Relaxed structures from a DFT study of Cr on Mo's site at the 1/2⟨111⟩ edge dislocation in Mo (Im-3m)

They can include metastable forms and reference structures, such as a clean host or a free molecule. Learned potentials proposed many of the starting structures, and made any amorphous part.

The defect in the dipole's cell (CrMo608), relaxed in PBEsol with the first 428 atoms held:
609
Lattice="39.4671 0 0 0.48 30.9928 -2.5555 0 0 7.6665" pbc="T T T"
Mo 0.737 15.525 -1.279
Mo 19.166 15.548 -1.276
Mo 3.352 15.666 -1.283
Mo 16.553 15.688 -1.271
Mo 5.978 15.79 -1.285
Mo 13.926 15.808 -1.269
Mo 8.623 15.868 -1.281
Mo 11.278 15.875 -1.274
Mo 3.249 20.169 -1.292
Mo 16.651 20.191 -1.264
Mo 5.921 20.255 -1.288
Mo 8.605 20.305 -1.281
Mo 11.294 20.31 -1.274
Mo 13.979 20.27 -1.267
Mo 19.516 24.539 -1.283
Mo 39.84 24.508 -1.276
Mo 3.116 24.606 -1.279
Mo 16.776 24.633 -1.279
Mo 5.853 24.684 -1.278
Mo 8.585 24.732 -1.278
Mo 11.314 24.739 -1.277
Mo 14.043 24.704 -1.277
Mo 22.545 28.731 -1.287
Mo 36.798 28.696 -1.271
Mo 39.632 28.833 -1.274
Mo 19.711 28.874 -1.284
Mo 2.982 28.958 -1.275
Mo 16.897 29.002 -1.282
Mo 5.782 29.067 -1.276
Mo 8.563 29.141 -1.276
Mo 14.105 29.103 -1.283
Mo 11.332 29.156 -1.281
Mo 7.921 9.15 -0.061
Mo 0.536 0.027 -0.001
Mo 17.433 0.123 -0.001
Mo 3.369 0.162 -0.002
Mo 6.193 0.287 -0.003
Mo 14.602 0.259 -0.001
Mo 8.998 0.365 -0.001
Mo 11.792 0.355 -0.001
Mo 26 4.092 0.002
Mo 28.751 4.053 -0.001
Mo 31.499 4.063 -0.003
Mo 34.255 4.121 -0.004
Mo 23.237 4.174 0.003
Mo 37.024 4.211 -0.005
Mo 0.342 4.321 -0.009
Mo 20.457 4.281 0.006
Mo 3.151 4.448 -0.015
Mo 17.654 4.41 0.012
Mo 6.005 4.602 -0.018
Mo 14.806 4.567 0.015
Mo 11.882 4.737 0
Mo 8.942 4.756 -0.001
Mo 26.061 8.509 -0.007
Mo 28.769 8.474 -0.003
Mo 31.477 8.481 0.001
Mo 34.185 8.527 0.005
Mo 23.36 8.578 -0.009
Mo 36.887 8.604 0.007
Mo 20.668 8.673 -0.008
Mo 39.581 8.703 0.005
Mo 2.783 8.817 0
Mo 17.996 8.785 -0.003
Mo 15.368 8.926 0.015
Mo 5.402 8.957 -0.021
Mo 10.372 9.237 0.008
Mo 20.845 13.179 -0.012
Mo 39.395 13.207 0.009
Mo 2.541 13.349 0.006
Mo 18.233 13.32 -0.008
Mo 5.145 13.5 0.004
Mo 15.631 13.474 -0.004
Mo 7.76 13.626 0.002
Mo 13.021 13.609 -0.001
Mo 10.391 13.67 0
Mo 2.426 17.883 -0.013
Mo 18.353 17.864 0.012
Mo 5.066 17.995 -0.012
Mo 15.719 17.981 0.014
Mo 7.724 18.072 -0.007
Mo 10.396 18.096 0.002
Mo 13.065 18.064 0.01
Mo 2.286 22.367 -0.008
Mo 15.813 22.448 0.007
Mo 18.508 22.36 0.006
Mo 4.986 22.452 -0.007
Mo 7.693 22.509 -0.004
Mo 10.401 22.529 0.001
Mo 13.109 22.507 0.004
Mo 21.483 26.634 -0.013
Mo 38.8 26.642 0.008
Mo 2.124 26.756 0.004
Mo 18.688 26.756 -0.007
Mo 4.898 26.854 0.002
Mo 7.657 26.924 0.001
Mo 10.407 26.95 0
Mo 13.156 26.926 -0.003
Mo 15.914 26.857 -0.004
Mo 30.145 30.628 -0.002
Mo 27.348 30.669 -0.003
Mo 32.944 30.681 0
Mo 24.531 30.783 -0.001
Mo 35.763 30.797 -0.001
Mo 21.696 30.924 -0.001
Mo 38.594 30.931 -0.001
Mo 12.836 9.119 0.058
Mo 4.847 6.682 1.25
Mo 7.726 6.818 1.226
Mo 30.587 1.847 1.276
Mo 25.041 1.926 1.281
Mo 27.819 1.855 1.279
Mo 33.362 1.905 1.274
Mo 22.242 2.038 1.281
Mo 36.157 2.006 1.274
Mo 38.969 2.127 1.272
Mo 19.421 2.17 1.283
Mo 2.33 2.26 1.269
Mo 16.58 2.319 1.285
Mo 5.179 2.408 1.269
Mo 8.033 2.543 1.271
Mo 13.721 2.477 1.281
Mo 10.875 2.571 1.279
Mo 25.12 6.316 1.276
Mo 27.85 6.268 1.276
Mo 30.578 6.262 1.276
Mo 33.309 6.298 1.277
Mo 22.385 6.396 1.278
Mo 36.044 6.367 1.277
Mo 19.643 6.496 1.283
Mo 38.785 6.46 1.275
Mo 2.066 6.567 1.267
Mo 16.886 6.612 1.296
Mo 14.068 6.742 1.31
Mo 11.056 6.852 1.3
Mo 22.534 10.842 1.262
Mo 38.594 10.906 1.29
Mo 1.764 11.03 1.288
Mo 19.887 10.957 1.265
Mo 17.268 11.093 1.27
Mo 4.369 11.178 1.281
Mo 14.681 11.264 1.281
Mo 6.945 11.353 1.271
Mo 12.107 11.42 1.286
Mo 9.524 11.462 1.274
Mo 1.608 15.573 1.275
Mo 17.425 15.642 1.284
Mo 4.225 15.71 1.271
Mo 6.857 15.822 1.271
Mo 14.804 15.772 1.287
Mo 9.509 15.879 1.276
Mo 12.163 15.86 1.284
Mo 1.477 20.097 1.264
Mo 4.138 20.201 1.263
Mo 14.872 20.248 1.29
Mo 17.538 20.157 1.291
Mo 6.814 20.276 1.27
Mo 9.502 20.311 1.276
Mo 12.19 20.302 1.284
Mo 1.288 24.542 1.279
Mo 4.029 24.635 1.277
Mo 17.689 24.604 1.276
Mo 6.765 24.704 1.276
Mo 9.495 24.739 1.278
Mo 12.223 24.732 1.278
Mo 14.953 24.684 1.278
Mo 23.495 28.68 1.269
Mo 37.745 28.743 1.284
Mo 20.653 28.828 1.27
Mo 1.106 28.876 1.282
Mo 3.917 28.997 1.28
Mo 17.833 28.961 1.272
Mo 6.712 29.097 1.28
Mo 12.255 29.145 1.275
Mo 15.033 29.074 1.272
Mo 9.486 29.154 1.278
Mo 37.95 4.246 2.55
Mo 1.275 4.361 2.545
Mo 4.096 4.495 2.539
Mo 6.971 4.659 2.537
Mo 26.964 8.493 2.55
Mo 21.564 8.639 2.547
Mo 24.26 8.552 2.547
Mo 6.254 9.014 2.521
Mo 8.748 9.203 2.507
Mo 19.102 13.271 2.546
Mo 3.303 17.923 2.542
Mo 5.95 18.025 2.544
Mo 3.185 22.398 2.547
Mo 5.887 22.475 2.549
Mo 19.617 26.718 2.547
Mo 1.48 0.072 2.554
Mo 18.378 0.075 2.554
Mo 4.312 0.206 2.554
Mo 15.544 0.216 2.554
Mo 7.13 0.321 2.553
Mo 12.727 0.331 2.556
Mo 9.93 0.373 2.554
Mo 24.16 4.143 2.558
Mo 26.917 4.074 2.557
Mo 29.666 4.051 2.554
Mo 32.417 4.078 2.552
Mo 35.176 4.148 2.552
Mo 21.386 4.243 2.561
Mo 18.592 4.365 2.566
Mo 15.761 4.51 2.57
Mo 12.871 4.684 2.567
Mo 9.923 4.78 2.555
Mo 29.671 8.472 2.554
Mo 32.38 8.492 2.558
Mo 35.087 8.55 2.561
Mo 37.787 8.635 2.562
Mo 1.008 8.739 2.56
Mo 18.882 8.746 2.551
Mo 3.665 8.86 2.552
Mo 16.235 8.876 2.562
Mo 13.665 9.045 2.599
Mo 11.18 9.222 2.593
Mo 0.801 13.253 2.564
Mo 3.409 13.399 2.561
Mo 16.498 13.422 2.551
Mo 6.015 13.547 2.559
Mo 13.892 13.569 2.553
Mo 8.635 13.652 2.557
Mo 11.269 13.661 2.556
Mo 16.6 17.945 2.569
Mo 13.952 18.041 2.567
Mo 8.614 18.086 2.55
Mo 11.287 18.092 2.56
Mo 16.712 22.421 2.562
Mo 8.596 22.52 2.553
Mo 11.304 22.526 2.557
Mo 14.012 22.491 2.56
Mo 39.732 26.682 2.562
Mo 3.05 26.791 2.558
Mo 16.837 26.826 2.55
Mo 5.819 26.882 2.557
Mo 8.574 26.938 2.556
Mo 11.323 26.948 2.554
Mo 14.074 26.907 2.552
Mo 28.282 30.645 2.554
Mo 31.076 30.636 2.555
Mo 25.472 30.74 2.554
Mo 33.881 30.716 2.556
Mo 36.706 30.841 2.555
Mo 22.642 30.876 2.555
Mo 39.539 30.976 2.555
Mo 28.742 1.844 3.833
Mo 25.969 1.896 3.836
Mo 31.511 1.86 3.83
Mo 34.292 1.935 3.829
Mo 23.177 1.997 3.836
Mo 37.092 2.045 3.829
Mo 20.364 2.124 3.837
Mo 0.443 2.17 3.827
Mo 3.277 2.308 3.824
Mo 17.53 2.267 3.84
Mo 14.674 2.425 3.839
Mo 6.132 2.458 3.825
Mo 8.98 2.568 3.826
Mo 11.822 2.555 3.837
Mo 26.031 6.296 3.831
Mo 28.759 6.262 3.831
Mo 31.488 6.269 3.831
Mo 34.22 6.318 3.832
Mo 23.297 6.366 3.832
Mo 36.957 6.397 3.832
Mo 0.233 6.494 3.828
Mo 20.558 6.461 3.835
Mo 2.987 6.605 3.816
Mo 17.809 6.572 3.845
Mo 5.788 6.724 3.801
Mo 8.73 6.847 3.791
Mo 36.823 10.834 3.845
Mo 20.767 10.916 3.819
Mo 39.476 10.945 3.845
Mo 18.138 11.045 3.824
Mo 2.636 11.076 3.842
Mo 5.231 11.236 3.833
Mo 15.54 11.203 3.832
Mo 7.805 11.399 3.826
Mo 12.967 11.376 3.841
Mo 10.387 11.468 3.835
Mo 2.48 15.62 3.828
Mo 18.296 15.595 3.837
Mo 15.679 15.732 3.841
Mo 5.101 15.752 3.825
Mo 7.739 15.848 3.828
Mo 13.045 15.837 3.841
Mo 10.394 15.881 3.835
Mo 2.362 20.134 3.819
Mo 18.423 20.121 3.846
Mo 5.028 20.23 3.821
Mo 15.762 20.221 3.846
Mo 7.709 20.293 3.827
Mo 10.398 20.313 3.834
Mo 13.085 20.288 3.841
Mo 2.202 24.575 3.833
Mo 18.602 24.572 3.83
Mo 4.942 24.661 3.832
Mo 7.675 24.72 3.832
Mo 10.405 24.741 3.833
Mo 13.133 24.72 3.833
Mo 15.864 24.66 3.832
Mo 35.848 28.646 3.84
Mo 21.598 28.781 3.825
Mo 38.689 28.789 3.839
Mo 2.045 28.918 3.836
Mo 18.771 28.919 3.827
Mo 4.851 29.034 3.835
Mo 15.964 29.04 3.828
Mo 7.638 29.122 3.835
Mo 13.179 29.128 3.829
Mo 10.409 29.159 3.832
Mo 15.018 6.695 3.86
Mo 12.106 6.833 3.881
Mo 19.324 0.027 5.11
Mo 2.425 0.117 5.11
Mo 5.254 0.248 5.109
Mo 16.488 0.17 5.109
Mo 8.065 0.348 5.109
Mo 13.663 0.298 5.111
Mo 10.86 0.369 5.109
Mo 25.081 4.116 5.113
Mo 27.834 4.061 5.111
Mo 30.582 4.054 5.108
Mo 33.335 4.097 5.107
Mo 22.313 4.207 5.115
Mo 36.099 4.179 5.106
Mo 19.526 4.322 5.119
Mo 38.878 4.283 5.103
Mo 2.211 4.403 5.099
Mo 5.047 4.546 5.093
Mo 16.71 4.458 5.126
Mo 13.843 4.626 5.127
Mo 7.948 4.712 5.099
Mo 10.895 4.772 5.108
Mo 25.16 8.528 5.103
Mo 27.866 8.482 5.106
Mo 30.574 8.474 5.11
Mo 33.283 8.508 5.114
Mo 22.462 8.607 5.102
Mo 35.988 8.576 5.117
Mo 19.774 8.708 5.104
Mo 38.685 8.668 5.117
Mo 1.898 8.776 5.114
Mo 17.114 8.829 5.112
Mo 4.54 8.907 5.101
Mo 14.512 8.981 5.139
Mo 7.095 9.082 5.061
Mo 9.574 9.234 5.087
Mo 19.972 13.224 5.099
Mo 38.521 13.163 5.121
Mo 1.672 13.3 5.119
Mo 4.277 13.45 5.115
Mo 17.365 13.37 5.104
Mo 14.762 13.523 5.107
Mo 6.886 13.59 5.114
Mo 12.146 13.64 5.111
Mo 9.513 13.667 5.112
Mo 1.55 17.84 5.099
Mo 17.478 17.906 5.124
Mo 4.184 17.96 5.098
Mo 14.837 18.013 5.123
Mo 6.836 18.051 5.101
Mo 9.504 18.094 5.109
Mo 12.177 18.081 5.118
Mo 1.388 22.334 5.103
Mo 4.085 22.426 5.103
Mo 17.611 22.392 5.118
Mo 6.79 22.494 5.105
Mo 9.499 22.527 5.11
Mo 12.207 22.519 5.113
Mo 14.913 22.471 5.117
Mo 1.196 26.72 5.116
Mo 20.548 26.677 5.101
Mo 3.974 26.824 5.113
Mo 17.761 26.792 5.105
Mo 6.739 26.905 5.112
Mo 9.491 26.947 5.111
Mo 12.239 26.94 5.108
Mo 14.993 26.884 5.107
Mo 29.214 30.631 5.111
Mo 26.411 30.701 5.109
Mo 32.009 30.654 5.112
Mo 23.587 30.829 5.11
Mo 34.821 30.755 5.111
Mo 37.65 30.886 5.111
Mo 20.75 30.972 5.11
Mo 12.011 9.179 5.168
Mo 6.746 6.771 6.35
Mo 29.665 1.842 6.388
Mo 26.895 1.872 6.391
Mo 32.435 1.88 6.385
Mo 24.11 1.959 6.391
Mo 35.223 1.969 6.385
Mo 21.304 2.08 6.392
Mo 38.03 2.085 6.383
Mo 1.385 2.214 6.382
Mo 18.477 2.218 6.394
Mo 4.227 2.357 6.38
Mo 15.628 2.372 6.396
Mo 7.084 2.505 6.384
Mo 12.77 2.521 6.391
Mo 9.927 2.575 6.386
Mo 24.209 6.34 6.387
Mo 26.94 6.28 6.386
Mo 29.668 6.26 6.387
Mo 32.398 6.281 6.387
Mo 35.132 6.341 6.387
Mo 21.472 6.427 6.389
Mo 37.871 6.428 6.387
Mo 1.149 6.53 6.381
Mo 18.727 6.533 6.397
Mo 3.913 6.644 6.367
Mo 15.956 6.653 6.412
Mo 13.098 6.794 6.433
Mo 9.837 6.851 6.375
Mo 21.649 10.878 6.373
Mo 37.71 10.868 6.401
Mo 0.888 10.987 6.401
Mo 19.011 11 6.377
Mo 3.505 11.125 6.396
Mo 16.403 11.146 6.383
Mo 6.089 11.297 6.385
Mo 13.826 11.325 6.396
Mo 8.665 11.438 6.381
Mo 11.248 11.452 6.396
Cr 29.684 19.519 -1.28
Mo 27.145 19.616 -1.29
Mo 32.224 19.598 -1.268
Mo 24.546 19.796 -1.279
Mo 34.823 19.769 -1.278
Mo 37.428 19.928 -1.287
Mo 21.941 19.953 -1.27
Mo 0.593 20.058 -1.291
Mo 19.307 20.083 -1.266
Mo 27.977 24.154 -1.321
Mo 25.061 24.301 -1.307
Mo 22.268 24.425 -1.292
Mo 37.085 24.396 -1.263
Mo 28.255 28.441 -1.284
Mo 31.094 28.431 -1.273
Mo 33.942 28.544 -1.273
Mo 25.403 28.572 -1.285
Mo 31.345 24.142 -1.24
Mo 34.283 24.277 -1.248
Mo 28.893 21.734 -0.057
Mo 28.786 12.913 -0.006
Mo 31.458 12.919 0.004
Mo 26.121 12.962 -0.013
Mo 34.12 12.98 0.009
Mo 23.473 13.056 -0.015
Mo 36.767 13.082 0.011
Mo 26.188 17.435 -0.002
Mo 28.812 17.363 -0.015
Mo 31.424 17.364 -0.008
Mo 34.048 17.461 -0.005
Mo 23.579 17.579 0.001
Mo 36.657 17.607 -0.006
Mo 20.972 17.729 0.007
Mo 39.268 17.751 -0.01
Mo 31.311 21.784 0.047
Mo 26.417 21.951 -0.047
Mo 33.804 21.988 0.032
Mo 23.843 22.121 -0.01
Mo 36.401 22.142 0.002
Mo 21.194 22.252 0.002
Mo 39.062 22.263 -0.006
Mo 30.153 26.213 -0.002
Mo 27.208 26.309 -0.014
Mo 33.102 26.341 0.016
Mo 24.316 26.487 -0.017
Mo 35.978 26.507 0.014
Mo 29.025 24.13 1.247
Mo 26.01 24.254 1.244
Mo 27.883 10.701 1.271
Mo 30.571 10.692 1.277
Mo 33.257 10.727 1.284
Mo 25.201 10.754 1.264
Mo 35.934 10.803 1.289
Mo 27.911 15.145 1.27
Mo 30.561 15.129 1.277
Mo 25.271 15.23 1.267
Mo 33.21 15.187 1.283
Mo 35.843 15.296 1.284
Mo 22.649 15.358 1.27
Mo 38.461 15.432 1.28
Mo 20.037 15.5 1.277
Mo 30.536 19.538 1.262
Mo 27.976 19.577 1.254
Mo 25.4 19.734 1.269
Mo 33.114 19.65 1.285
Mo 35.694 19.826 1.273
Mo 22.81 19.905 1.282
Mo 20.187 20.042 1.288
Mo 38.304 19.973 1.266
Mo 32.346 24.178 1.325
Mo 35.225 24.318 1.303
Mo 23.191 24.385 1.257
Mo 38.006 24.435 1.287
Mo 20.431 24.502 1.271
Mo 29.201 28.426 1.275
Mo 26.357 28.519 1.273
Mo 32.04 28.457 1.282
Mo 34.895 28.594 1.284
Mo 27.008 12.94 2.544
Mo 24.354 13.021 2.541
Mo 21.72 13.136 2.542
Mo 37.527 17.656 2.548
Mo 0.674 17.796 2.544
Mo 29.694 21.756 2.548
Mo 27.239 21.874 2.493
Mo 24.709 22.071 2.537
Mo 0.49 22.299 2.549
Mo 25.273 26.429 2.539
Mo 22.423 26.587 2.541
Mo 29.677 12.909 2.553
Mo 32.346 12.934 2.562
Mo 35.004 13.011 2.566
Mo 37.645 13.121 2.566
Mo 29.681 17.337 2.554
Mo 27.058 17.395 2.553
Mo 32.305 17.382 2.555
Mo 24.446 17.527 2.556
Mo 34.921 17.506 2.552
Mo 21.842 17.68 2.561
Mo 19.228 17.82 2.565
Mo 32.141 21.849 2.618
Mo 34.662 22.046 2.575
Mo 22.08 22.213 2.555
Mo 37.284 22.186 2.554
Mo 19.406 22.326 2.561
Mo 31.132 26.237 2.556
Mo 28.2 26.252 2.553
Mo 34.068 26.399 2.571
Mo 36.923 26.554 2.568
Mo 26.094 10.731 3.822
Mo 28.778 10.693 3.828
Mo 31.467 10.699 3.835
Mo 34.151 10.749 3.842
Mo 23.422 10.81 3.818
Mo 28.796 15.132 3.83
Mo 31.446 15.139 3.836
Mo 26.15 15.198 3.824
Mo 34.09 15.217 3.84
Mo 23.522 15.313 3.824
Mo 36.717 15.34 3.838
Mo 20.907 15.452 3.83
Mo 39.332 15.479 3.833
Mo 28.831 19.546 3.844
Mo 26.256 19.672 3.824
Mo 33.971 19.708 3.841
Mo 23.675 19.853 3.836
Mo 36.559 19.879 3.827
Mo 21.064 19.999 3.842
Mo 39.181 20.016 3.821
Mo 26.985 24.198 3.789
Mo 24.122 24.344 3.809
Mo 21.348 24.465 3.823
Mo 38.924 24.472 3.839
Mo 30.148 28.423 3.835
Mo 27.307 28.475 3.828
Mo 32.989 28.496 3.837
Mo 24.449 28.625 3.825
Mo 31.393 19.563 3.853
Mo 30.259 24.129 3.856
Mo 33.329 24.23 3.869
Mo 36.159 24.357 3.854
Mo 27.896 12.923 5.102
Mo 30.568 12.911 5.112
Mo 25.237 12.989 5.097
Mo 33.234 12.954 5.119
Mo 35.887 13.044 5.122
Mo 22.595 13.095 5.096
Mo 27.938 17.374 5.116
Mo 30.549 17.358 5.122
Mo 33.176 17.418 5.11
Mo 25.317 17.48 5.112
Mo 22.711 17.63 5.115
Mo 35.789 17.557 5.107
Mo 38.397 17.704 5.103
Mo 20.101 17.775 5.12
Mo 28.067 21.803 5.056
Mo 25.568 22.014 5.081
Mo 35.523 22.095 5.121
Mo 22.964 22.169 5.108
Mo 38.17 22.225 5.107
Mo 20.301 22.29 5.115
Mo 29.183 26.219 5.112
Mo 32.128 26.286 5.122
Mo 26.237 26.368 5.094
Mo 23.367 26.539 5.095
Mo 35.027 26.456 5.126
Mo 37.863 26.599 5.122
Mo 30.488 21.724 5.156
Mo 32.96 21.922 5.161
Mo 26.988 10.713 6.379
Mo 29.674 10.69 6.386
Mo 32.362 10.71 6.393
Mo 24.311 10.78 6.374
Mo 35.043 10.774 6.399
Mo 29.678 15.128 6.386
Mo 27.03 15.169 6.381
Mo 32.328 15.161 6.393
Mo 24.395 15.27 6.379
Mo 34.968 15.255 6.395
Mo 21.777 15.405 6.383
Mo 37.589 15.385 6.392
